Relaxed structures from a DFT study of these cases:
- tetrakis(dimethylamido)molybdenum adsorbed on a full inhibitor layer of acetylacetone (enol) (bound by Hacac → C5H7O2* + ½ H2; 3.3 per nm²) on bare Mo(110)
- the reaction Mo(NMe2)4 → C8H23MoN4* + H* (by C-H scission; Mo(NMe2)4 = tetrakis(dimethylamido)molybdenum) at a full inhibitor layer of acetylacetone (enol) (bound by Hacac → C5H7O2* + ½ H2; 3.3 per nm²) on bare Mo(110)
- the reaction [C5H7O2]* + Mo(NMe2)4 → NMe2* + [C5H7O2]Mo(NMe2)3* (Mo(NMe2)4 = tetrakis(dimethylamido)molybdenum) at a full inhibitor layer of acetylacetone (enol) (bound by Hacac → C5H7O2* + ½ H2; 3.3 per nm²) on bare Mo(110)
- the reaction Mo(NMe2)4 → Mo(NMe2)3* + NMe2* (Mo(NMe2)4 = tetrakis(dimethylamido)molybdenum) at a full inhibitor layer of acetylacetone (enol) (bound by Hacac → C5H7O2* + ½ H2; 3.3 per nm²) on bare Mo(110)
- tetrakis(dimethylamido)molybdenum adsorbed on a full inhibitor layer of acetylacetone (enol) (bound by Hacac → C5H7O2* + ½ H2; 3.3 per nm²), less one molecule per cell, on bare Mo(110)
- the reaction Mo(NMe2)4 → C8H23MoN4* + H* (by C-H scission; Mo(NMe2)4 = tetrakis(dimethylamido)molybdenum) at a full inhibitor layer of acetylacetone (enol) (bound by Hacac → C5H7O2* + ½ H2; 3.3 per nm²), less one molecule per cell, on bare Mo(110)
- the reaction Mo(NMe2)4 → Mo(NMe2)3* + NMe2* (Mo(NMe2)4 = tetrakis(dimethylamido)molybdenum) at a full inhibitor layer of acetylacetone (enol) (bound by Hacac → C5H7O2* + ½ H2; 3.3 per nm²), less one molecule per cell, on bare Mo(110)
- the reaction [C5H7O2]* + Mo(NMe2)4 → NMe2* + [C5H7O2]Mo(NMe2)3* (Mo(NMe2)4 = tetrakis(dimethylamido)molybdenum) at a full inhibitor layer of acetylacetone (enol) (bound by Hacac → C5H7O2* + ½ H2; 3.3 per nm²), less one molecule per cell, on bare Mo(110)

They can include metastable forms and reference structures, such as a clean host or a free molecule. Learned potentials proposed many of the starting structures, and made any amorphous part.

A slab (C33H59Mo89N4O10), relaxed in r2SCAN+rVV10 with the first 44 atoms held:
195
Lattice="12.9631 0 0 -6.1003 11.8623 0 0 0 30" pbc="T T F"
Mo 6.482 0 6
Mo 9.15 0.539 6
Mo 11.819 1.078 6
Mo 1.525 1.618 6
Mo 4.194 2.157 6
Mo 6.863 2.696 6
Mo 9.532 3.235 6
Mo -0.762 3.774 6
Mo 1.906 4.314 6
Mo 4.575 4.853 6
Mo 7.244 5.392 6
Mo -3.05 5.931 6
Mo -0.381 6.47 6
Mo 2.288 7.01 6
Mo 4.957 7.549 6
Mo 7.625 8.088 6
Mo -2.669 8.627 6
Mo 0 9.166 6
Mo 2.669 9.706 6
Mo 5.338 10.245 6
Mo -4.957 10.784 6
Mo -2.288 11.323 6
Mo 0 0 8.223
Mo 2.669 0.539 8.223
Mo 5.338 1.078 8.223
Mo 8.007 1.618 8.223
Mo 10.676 2.157 8.223
Mo 0.381 2.696 8.223
Mo 3.05 3.235 8.223
Mo 5.719 3.774 8.223
Mo 8.388 4.314 8.223
Mo -1.906 4.853 8.223
Mo 0.763 5.392 8.223
Mo 3.431 5.931 8.223
Mo 6.1 6.47 8.223
Mo 8.769 7.01 8.223
Mo -1.525 7.549 8.223
Mo 1.144 8.088 8.223
Mo 3.813 8.627 8.223
Mo 6.482 9.166 8.223
Mo -3.813 9.706 8.223
Mo -1.144 10.245 8.223
Mo 1.525 10.784 8.223
Mo 4.194 11.323 8.223
Mo 9.146 0.518 10.416
Mo 11.807 1.068 10.423
Mo 6.869 2.675 10.414
Mo 9.524 3.275 10.444
Mo -0.752 3.769 10.433
Mo 1.895 4.331 10.375
Mo 7.255 5.387 10.446
Mo 7.655 8.074 10.389
Mo -2.689 8.657 10.409
Mo 1.543 1.6 10.463
Mo 4.21 2.144 10.5
Mo 4.585 4.853 10.508
Mo -3.03 5.95 10.477
Mo -0.381 6.49 10.484
Mo 2.284 7.03 10.514
Mo 4.961 7.542 10.454
Mo -0.011 9.176 10.497
Mo 2.67 9.696 10.518
Mo 5.356 10.231 10.455
Mo -4.957 10.797 10.506
Mo -2.294 11.318 10.451
Mo 0.39 11.849 10.471
Mo 12.888 0.098 12.607
Mo 5.252 1.101 12.606
Mo 8.048 1.634 12.63
Mo 10.685 2.135 12.562
Mo 0.394 2.79 12.566
Mo 2.903 3.24 12.636
Mo 8.375 4.301 12.617
Mo 0.772 5.434 12.643
Mo 3.525 5.829 12.619
Mo 6.167 6.541 12.644
Mo 8.825 6.942 12.611
Mo -1.588 7.686 12.639
Mo 6.476 9.049 12.586
Mo 1.498 10.841 12.629
Mo 5.909 3.757 12.739
Mo 1.144 8.053 12.741
Mo 3.82 8.666 12.671
Mo -3.831 9.771 12.661
Mo -1.156 10.286 12.655
Mo 4.178 11.315 12.663
Mo 2.585 0.572 12.769
Mo -1.688 4.848 12.764
O 9.684 5.454 14.097
O 8.78 0.04 14.152
O 5.207 2.42 14.246
O -1.384 3.182 14.152
O 4.875 6.366 14.245
O 5.641 11.238 14.208
O 1.238 0.321 14.334
O 0.831 6.526 14.336
O 0.322 10.07 14.298
O 2.588 8.48 14.417
C 7.562 9.784 14.417
C 3.775 4.29 14.497
C 5.124 4.98 14.515
C 6.054 9.956 14.545
C 9.302 2.388 14.575
C 3.892 2.824 14.586
C -0.45 5.923 14.6
C -2.899 6.751 14.571
C 8.366 1.268 14.718
C 10.748 2.171 14.691
C -1.46 7.01 14.696
C -4.48 10.909 14.733
H 8.885 3.323 14.976
H 7.84 8.928 15.02
H 3.033 4.714 15.186
H 8.147 7.088 15.533
H -1.228 7.747 15.472
H 6.559 0.562 15.604
C 0.27 9.813 15.581
H 3.622 1.077 15.735
H -0.583 1.212 15.691
H 0.408 4.246 15.694
C 9.217 7.15 15.75
C 2.319 8.407 15.691
H -1.831 9.829 15.676
C 3.408 2.139 15.825
C 5.879 4.843 15.82
C -0.295 5.069 15.846
H 6.804 5.423 15.797
C 7.45 1.121 15.882
C 11.348 1.504 15.883
C 5.475 9.516 15.856
H 4.395 9.67 15.864
H 2.334 2.261 15.967
H 6.128 3.798 16
H 4.014 7.158 16.048
H 5.69 8.465 16.035
H -1.254 4.647 16.148
H -3.498 8.163 16.059
H 10.777 0.619 16.159
H 7.133 2.101 16.233
C -0.986 10.239 16.241
C -4.106 10.922 16.202
H -1.095 11.327 16.188
C 1.239 9.084 16.251
H -3.24 11.525 16.444
C 3.102 7.464 16.548
H 9.432 6.484 16.595
H -3.945 9.918 16.588
H 7.957 0.601 16.706
H 11.334 2.21 16.724
H 3.94 2.524 16.707
H 5.259 5.197 16.657
H 0.077 5.711 16.655
H 2.494 6.566 16.709
H 5.903 10.112 16.673
H -4.96 11.35 16.743
H 8.129 3.935 17.2
H 1.069 8.925 17.31
H -1.043 9.92 17.282
H 9.737 4.62 17.5
H 3.324 7.9 17.524
H 9.44 2.895 17.769
H 5.971 7.03 17.815
C 9.004 3.898 17.862
H 7.59 7.748 17.93
H -1.408 7.051 17.96
C 6.667 7.559 18.48
H -2.879 8.994 18.506
H 6.21 8.529 18.723
H -1.588 5.564 18.906
C -1.639 6.653 18.96
H 6.933 2.928 19.213
N 8.657 4.172 19.246
N -2.96 7.079 19.385
C -3.035 8.528 19.489
H -0.854 7.005 19.645
N 6.939 6.804 19.692
H 8.409 2.153 19.81
C 7.846 3.096 19.801
H 4.988 5.976 19.798
H -4.017 8.833 19.855
Mo 8.618 5.921 20.078
H -2.268 8.93 20.167
C 5.713 6.521 20.42
H 5.229 7.452 20.747
H 7.559 3.329 20.829
H 5.93 5.921 21.306
H 10.088 3.99 21.771
N 8.841 5.663 21.988
C 9.78 4.7 22.541
H 7.746 7.365 22.532
H -2.283 5.187 22.944
C 8.424 6.637 22.98
H 9.319 4.134 23.362
H -3.684 7.179 23.41
H 7.897 6.147 23.812

A slab (C33H59Mo89N4O10), relaxed in r2SCAN+rVV10 with the first 44 atoms held:
195
Lattice="12.9631 0 0 -6.1003 11.8623 0 0 0 30" pbc="T T F"
Mo 6.482 0 6
Mo 9.15 0.539 6
Mo 11.819 1.078 6
Mo 1.525 1.618 6
Mo 4.194 2.157 6
Mo 6.863 2.696 6
Mo 9.532 3.235 6
Mo -0.762 3.774 6
Mo 1.906 4.314 6
Mo 4.575 4.853 6
Mo 7.244 5.392 6
Mo -3.05 5.931 6
Mo -0.381 6.47 6
Mo 2.288 7.01 6
Mo 4.957 7.549 6
Mo 7.625 8.088 6
Mo -2.669 8.627 6
Mo 0 9.166 6
Mo 2.669 9.706 6
Mo 5.338 10.245 6
Mo -4.957 10.784 6
Mo -2.288 11.323 6
Mo 0 0 8.223
Mo 2.669 0.539 8.223
Mo 5.338 1.078 8.223
Mo 8.007 1.618 8.223
Mo 10.676 2.157 8.223
Mo 0.381 2.696 8.223
Mo 3.05 3.235 8.223
Mo 5.719 3.774 8.223
Mo 8.388 4.314 8.223
Mo -1.906 4.853 8.223
Mo 0.763 5.392 8.223
Mo 3.431 5.931 8.223
Mo 6.1 6.47 8.223
Mo 8.769 7.01 8.223
Mo -1.525 7.549 8.223
Mo 1.144 8.088 8.223
Mo 3.813 8.627 8.223
Mo 6.482 9.166 8.223
Mo -3.813 9.706 8.223
Mo -1.144 10.245 8.223
Mo 1.525 10.784 8.223
Mo 4.194 11.323 8.223
Mo 9.147 0.519 10.414
Mo 11.807 1.069 10.418
Mo 6.866 2.674 10.412
Mo 9.523 3.273 10.443
Mo -0.754 3.765 10.434
Mo 1.899 4.332 10.388
Mo 7.259 5.386 10.444
Mo 7.656 8.076 10.384
Mo -2.691 8.657 10.407
Mo 1.542 1.6 10.467
Mo 4.217 2.148 10.493
Mo 4.582 4.856 10.509
Mo -3.027 5.95 10.469
Mo -0.381 6.492 10.476
Mo 2.284 7.03 10.521
Mo 4.962 7.542 10.452
Mo -0.008 9.177 10.499
Mo 2.67 9.695 10.525
Mo 5.356 10.234 10.457
Mo -4.962 10.795 10.5
Mo -2.293 11.318 10.452
Mo 0.388 11.851 10.474
Mo 12.897 0.098 12.621
Mo 5.243 1.123 12.608
Mo 8.043 1.632 12.626
Mo 10.692 2.139 12.558
Mo 0.377 2.754 12.575
Mo 8.377 4.291 12.607
Mo 3.553 5.849 12.62
Mo 6.182 6.542 12.635
Mo 8.828 6.939 12.615
Mo -1.577 7.692 12.623
Mo 6.479 9.05 12.583
Mo 1.497 10.847 12.633
Mo 2.593 0.576 12.733
Mo 2.942 3.248 12.669
Mo 5.898 3.758 12.736
Mo 0.75 5.458 12.657
Mo 3.83 8.673 12.673
Mo -3.829 9.766 12.66
Mo -1.152 10.284 12.661
Mo 4.185 11.321 12.67
Mo -1.71 4.859 12.757
Mo 1.149 8.038 12.763
H 1.404 3.821 13.73
O 9.671 5.475 14.086
O 8.775 0.048 14.153
O -1.406 3.193 14.155
O 4.919 6.373 14.249
O 5.655 11.229 14.221
O 1.272 0.29 14.324
O 5.261 2.416 14.28
O 0.318 10.093 14.307
O 0.805 6.54 14.374
O 2.584 8.497 14.409
C 7.57 9.759 14.415
C 3.853 4.295 14.535
C 5.19 4.993 14.527
C 9.281 2.4 14.562
C 3.955 2.835 14.62
C -0.485 5.958 14.611
C -2.93 6.768 14.586
C 6.062 9.942 14.555
C 8.353 1.276 14.715
C 10.725 2.182 14.685
C -1.491 7.048 14.687
C -4.46 10.873 14.725
H 8.867 3.33 14.977
H 7.848 8.898 15.012
H 3.102 4.736 15.204
H -1.262 7.786 15.461
H 6.544 0.604 15.637
H 8.132 7.067 15.604
C 0.275 9.826 15.587
H -1.823 9.901 15.631
H 3.653 1.066 15.72
H -0.611 1.258 15.729
H 6.996 5.282 15.689
C 2.328 8.427 15.688
C 3.44 2.127 15.833
H 0.308 4.283 15.764
C 5.99 4.878 15.809
C 9.206 7.102 15.801
C 7.457 1.134 15.897
C 11.305 1.522 15.891
H 2.362 2.248 15.948
C -0.395 5.112 15.867
C 5.499 9.515 15.879
H 4.417 9.653 15.895
H 4.035 7.194 16.041
H 10.751 0.617 16.14
H 6.074 3.834 16.109
H -1.372 4.701 16.124
H 5.732 8.47 16.08
H -3.491 8.086 16.178
C -4.083 10.887 16.187
H 7.179 2.12 16.268
C 1.253 9.106 16.253
C -0.985 10.229 16.256
H -1.062 11.32 16.316
H -3.261 11.551 16.424
C 3.105 7.468 16.526
H 5.485 5.434 16.612
H 9.432 6.368 16.587
H 2.506 6.555 16.628
H -3.848 9.894 16.562
H 7.973 0.589 16.699
H 11.242 2.219 16.738
H 3.948 2.485 16.743
H -0.067 5.765 16.686
H 5.926 10.133 16.68
H -4.958 11.249 16.744
H 1.088 8.943 17.312
H -1.079 9.809 17.257
H 2.15 4.282 17.404
H 3.291 7.864 17.527
H 1.045 1.459 17.936
C 1.757 4.365 18.427
H 4.431 4.505 18.351
H 0.817 3.818 18.477
H -2.677 10.974 18.52
H 1.551 5.429 18.607
H 5.368 0.574 18.739
H 12.369 0.931 18.676
C 0.409 1.322 18.801
C 3.961 4.595 19.339
N 2.702 3.871 19.407
H 3.805 5.665 19.538
C -2.995 11.235 19.536
H -4.083 11.226 19.564
C 5.066 0.723 19.786
N 3.622 0.665 19.944
N 0.872 1.63 19.995
H 5.449 1.695 20.112
H 4.662 4.217 20.091
H -2.619 10.446 20.205
H -0.538 11.812 20.389
Mo 2.686 2.278 20.517
H 12.208 0.632 20.907
C -0.091 1.479 21.095
H -0.689 2.388 21.184
H 0.438 1.318 22.034
H 2.746 4.765 22.201
N 3.061 2.704 22.396
H 3.407 0.703 22.911
C 2.866 4.014 22.982
C 3.243 1.669 23.391
H 1.973 4.043 23.625
H 3.728 4.294 23.604
H 4.112 1.886 24.028
H 2.366 1.582 24.052

A slab (C33H59Mo89N4O10), relaxed in r2SCAN+rVV10 with the first 44 atoms held:
195
Lattice="12.9631 0 0 -6.1003 11.8623 0 0 0 30" pbc="T T F"
Mo 6.482 0 6
Mo 9.15 0.539 6
Mo 11.819 1.078 6
Mo 1.525 1.618 6
Mo 4.194 2.157 6
Mo 6.863 2.696 6
Mo 9.532 3.235 6
Mo -0.762 3.774 6
Mo 1.906 4.314 6
Mo 4.575 4.853 6
Mo 7.244 5.392 6
Mo -3.05 5.931 6
Mo -0.381 6.47 6
Mo 2.288 7.01 6
Mo 4.957 7.549 6
Mo 7.625 8.088 6
Mo -2.669 8.627 6
Mo 0 9.166 6
Mo 2.669 9.706 6
Mo 5.338 10.245 6
Mo -4.957 10.784 6
Mo -2.288 11.323 6
Mo 0 0 8.223
Mo 2.669 0.539 8.223
Mo 5.338 1.078 8.223
Mo 8.007 1.618 8.223
Mo 10.676 2.157 8.223
Mo 0.381 2.696 8.223
Mo 3.05 3.235 8.223
Mo 5.719 3.774 8.223
Mo 8.388 4.314 8.223
Mo -1.906 4.853 8.223
Mo 0.763 5.392 8.223
Mo 3.431 5.931 8.223
Mo 6.1 6.47 8.223
Mo 8.769 7.01 8.223
Mo -1.525 7.549 8.223
Mo 1.144 8.088 8.223
Mo 3.813 8.627 8.223
Mo 6.482 9.166 8.223
Mo -3.813 9.706 8.223
Mo -1.144 10.245 8.223
Mo 1.525 10.784 8.223
Mo 4.194 11.323 8.223
Mo 9.148 0.521 10.413
Mo 11.807 1.067 10.418
Mo 6.865 2.676 10.414
Mo 9.524 3.273 10.443
Mo -0.754 3.764 10.433
Mo 1.899 4.334 10.385
Mo 7.26 5.386 10.443
Mo 7.655 8.075 10.388
Mo -2.692 8.656 10.407
Mo 1.541 1.599 10.465
Mo 4.217 2.148 10.493
Mo 4.583 4.857 10.508
Mo -3.027 5.95 10.471
Mo -0.381 6.493 10.477
Mo 2.285 7.031 10.519
Mo 4.964 7.543 10.453
Mo -0.01 9.176 10.499
Mo 2.67 9.696 10.525
Mo 5.356 10.234 10.458
Mo -4.961 10.794 10.5
Mo -2.293 11.318 10.45
Mo 0.388 11.853 10.472
Mo 12.899 0.098 12.622
Mo 5.243 1.128 12.613
Mo 8.039 1.633 12.622
Mo 10.694 2.139 12.559
Mo 0.377 2.751 12.571
Mo 8.376 4.291 12.61
Mo 3.551 5.855 12.618
Mo 6.181 6.534 12.642
Mo 8.826 6.939 12.616
Mo -1.582 7.684 12.628
Mo 6.482 9.053 12.585
Mo 1.502 10.85 12.622
Mo 2.595 0.575 12.734
Mo 2.941 3.252 12.658
Mo 5.898 3.763 12.738
Mo 0.748 5.459 12.653
Mo 3.827 8.674 12.677
Mo -3.828 9.766 12.662
Mo -1.155 10.281 12.651
Mo 4.188 11.32 12.67
Mo -1.707 4.853 12.759
Mo 1.147 8.042 12.767
H 1.403 3.822 13.721
O 8.776 0.042 14.15
O 9.672 5.466 14.09
O -1.409 3.19 14.166
O 5.658 11.227 14.223
O 1.276 0.298 14.327
O 5.247 2.429 14.288
O 4.913 6.395 14.257
O 0.334 10.035 14.263
O 0.815 6.541 14.369
O 2.594 8.488 14.42
C 7.575 9.765 14.424
C 3.844 4.321 14.506
C 5.186 5.014 14.527
C 9.274 2.4 14.556
C 3.942 2.859 14.609
C -0.469 5.948 14.611
C -2.921 6.758 14.586
C 6.068 9.941 14.558
C 8.35 1.272 14.707
C 10.717 2.179 14.686
C -1.482 7.031 14.691
C -4.452 10.881 14.727
H 8.857 3.328 14.974
H 7.856 8.905 15.02
H 3.097 4.762 15.18
H -1.252 7.765 15.469
H 6.562 0.568 15.638
H 8.139 7.068 15.597
H -1.828 9.764 15.627
C 0.27 9.814 15.555
H -0.632 1.247 15.739
C 2.32 8.425 15.696
H 3.651 1.146 15.808
C 3.4 2.203 15.84
H 0.372 4.299 15.769
C 5.951 4.877 15.827
H 6.914 5.386 15.773
C 9.211 7.1 15.797
C 7.459 1.128 15.89
C 11.283 1.507 15.892
H 2.316 2.294 15.891
C -0.354 5.11 15.872
C 5.496 9.5 15.875
H 4.414 9.642 15.885
H -1.152 11.316 16.019
H 10.729 0.598 16.123
H 6.128 3.826 16.052
H -1.32 4.678 16.139
H 4.008 7.169 16.079
H 5.723 8.451 16.065
H 7.153 2.112 16.241
H -3.483 8.087 16.168
C 1.238 9.106 16.245
C -1.004 10.242 16.171
C -4.073 10.905 16.193
H -3.231 11.549 16.419
H 5.364 5.311 16.649
H 9.434 6.37 16.587
C 3.081 7.47 16.554
H -3.866 9.912 16.583
H 7.987 0.612 16.703
H 11.201 2.193 16.748
H 3.844 2.643 16.747
H -0.029 5.775 16.684
H 2.466 6.569 16.684
H 5.92 10.108 16.686
H -4.942 11.301 16.737
H -1.066 10.005 17.232
H 1.063 8.96 17.305
H 0.642 2.437 17.548
H 3.275 7.89 17.544
H 5.3 0.838 17.711
H 1.863 1.362 18.245
C 1.104 2.108 18.481
H 5.932 2.223 18.607
C 5.555 1.205 18.712
H 0.025 4.362 18.682
H 3.235 5.533 18.706
H 4.92 6.059 18.783
H -2.597 11.281 18.836
H 6.365 0.572 19.103
H 0.339 1.655 19.117
N 1.716 3.25 19.182
C 0.98 4.34 19.195
C 4.09 5.644 19.37
N 4.409 1.176 19.6
H 1.316 5.206 19.748
C -2.23 11.705 19.783
N 4.468 4.36 19.925
H 6.544 4.724 19.963
Mo 3.4 2.754 20.139
H 3.842 6.38 20.15
H -1.462 11.025 20.177
H -3.062 11.725 20.491
C 5.731 4.43 20.641
H 5.987 3.453 21.061
H 0.533 2.959 21.429
H 5.697 5.159 21.462
N 2.526 2.467 21.866
C 1.156 2.692 22.281
H 0.741 1.788 22.749
H 4.406 1.988 22.672
C 3.376 2.154 23.001
H 1.082 3.499 23.024
H 3.038 1.238 23.508
H 3.38 2.963 23.746

A slab (C25H35Mo88O10), relaxed in r2SCAN+rVV10 with the first 44 atoms held:
158
Lattice="12.9631 0 0 -6.1003 11.8623 0 0 0 25" pbc="T T F"
Mo 6.482 0 6
Mo 9.15 0.539 6
Mo 11.819 1.078 6
Mo 1.525 1.618 6
Mo 4.194 2.157 6
Mo 6.863 2.696 6
Mo 9.532 3.235 6
Mo -0.762 3.774 6
Mo 1.906 4.314 6
Mo 4.575 4.853 6
Mo 7.244 5.392 6
Mo -3.05 5.931 6
Mo -0.381 6.47 6
Mo 2.288 7.01 6
Mo 4.957 7.549 6
Mo 7.625 8.088 6
Mo -2.669 8.627 6
Mo 0 9.166 6
Mo 2.669 9.706 6
Mo 5.338 10.245 6
Mo -4.957 10.784 6
Mo -2.288 11.323 6
Mo 0 0 8.223
Mo 2.669 0.539 8.223
Mo 5.338 1.078 8.223
Mo 8.007 1.618 8.223
Mo 10.676 2.157 8.223
Mo 0.381 2.696 8.223
Mo 3.05 3.235 8.223
Mo 5.719 3.774 8.223
Mo 8.388 4.314 8.223
Mo -1.906 4.853 8.223
Mo 0.763 5.392 8.223
Mo 3.431 5.931 8.223
Mo 6.1 6.47 8.223
Mo 8.769 7.01 8.223
Mo -1.525 7.549 8.223
Mo 1.144 8.088 8.223
Mo 3.813 8.627 8.223
Mo 6.482 9.166 8.223
Mo -3.813 9.706 8.223
Mo -1.144 10.245 8.223
Mo 1.525 10.784 8.223
Mo 4.194 11.323 8.223
Mo 9.147 0.517 10.415
Mo 11.808 1.067 10.423
Mo 6.868 2.675 10.413
Mo 9.523 3.275 10.442
Mo -0.751 3.769 10.435
Mo 1.895 4.331 10.377
Mo 7.255 5.388 10.446
Mo 7.654 8.075 10.388
Mo -2.689 8.657 10.407
Mo 1.542 1.599 10.465
Mo 4.209 2.144 10.5
Mo 4.584 4.854 10.508
Mo -3.03 5.949 10.475
Mo -0.381 6.49 10.484
Mo 2.282 7.029 10.515
Mo 4.961 7.542 10.455
Mo -0.009 9.177 10.495
Mo 2.671 9.697 10.518
Mo 5.356 10.232 10.458
Mo -4.957 10.797 10.507
Mo -2.293 11.318 10.451
Mo 0.39 11.85 10.47
Mo 12.884 0.095 12.613
Mo 5.252 1.106 12.602
Mo 8.048 1.634 12.627
Mo 10.686 2.134 12.561
Mo 0.394 2.789 12.569
Mo 2.904 3.242 12.639
Mo 8.376 4.299 12.614
Mo 3.524 5.826 12.621
Mo 6.169 6.541 12.645
Mo 8.828 6.94 12.612
Mo -1.585 7.695 12.632
Mo 6.48 9.047 12.589
Mo 1.494 10.842 12.631
Mo 5.907 3.758 12.734
Mo 0.772 5.433 12.652
Mo 1.142 8.052 12.736
Mo 3.818 8.664 12.667
Mo -3.827 9.771 12.656
Mo -1.154 10.287 12.656
Mo 4.179 11.315 12.667
Mo 2.585 0.57 12.771
Mo -1.688 4.849 12.764
O 8.773 0.049 14.149
O 9.679 5.462 14.08
O 5.214 2.421 14.241
O -1.387 3.181 14.154
O 4.872 6.365 14.241
O 5.647 11.214 14.214
O 1.236 0.318 14.336
O 0.813 6.532 14.34
O 0.311 10.106 14.31
O 2.572 8.491 14.409
C 7.581 9.776 14.416
C 3.783 4.288 14.504
C 5.13 4.981 14.516
C 9.294 2.397 14.564
C 3.9 2.823 14.587
C -0.471 5.935 14.603
C -2.919 6.753 14.582
C 6.072 9.935 14.555
C 8.359 1.277 14.716
C 10.738 2.171 14.687
C -1.48 7.024 14.689
C -4.474 10.911 14.736
H 8.883 3.33 14.976
H 7.874 8.92 15.015
H 3.041 4.71 15.194
H -1.25 7.762 15.464
H 6.533 0.626 15.619
H 8.136 7.063 15.579
C 0.26 9.827 15.587
H -1.837 9.909 15.634
H 3.64 1.066 15.716
H -0.605 1.244 15.734
H 0.383 4.283 15.741
C 2.308 8.418 15.684
C 3.42 2.126 15.819
C 5.898 4.856 15.817
H 6.86 5.368 15.755
C 9.208 7.098 15.787
C 7.453 1.139 15.89
C 11.311 1.503 15.891
C -0.338 5.095 15.861
C 5.504 9.495 15.872
H 4.422 9.63 15.88
H 2.345 2.241 15.963
H 6.083 3.809 16.047
H 4.005 7.171 16.036
H 10.757 0.597 16.129
H -1.299 4.661 16.137
H 5.737 8.448 16.066
H -3.491 8.086 16.157
C 1.232 9.096 16.249
C -4.1 10.921 16.204
H 7.191 2.124 16.271
C -0.998 10.237 16.257
H -1.067 11.328 16.307
C 3.089 7.47 16.534
H -3.256 11.552 16.451
H 5.318 5.295 16.64
H 9.425 6.371 16.581
H -3.906 9.92 16.582
H 7.954 0.577 16.689
H 11.237 2.191 16.744
H 3.949 2.504 16.705
H -0.006 5.753 16.676
H 2.48 6.571 16.681
H 5.92 10.107 16.683
H -4.969 11.318 16.746
H 1.067 8.931 17.307
H -1.096 9.826 17.261
H 3.304 7.894 17.516
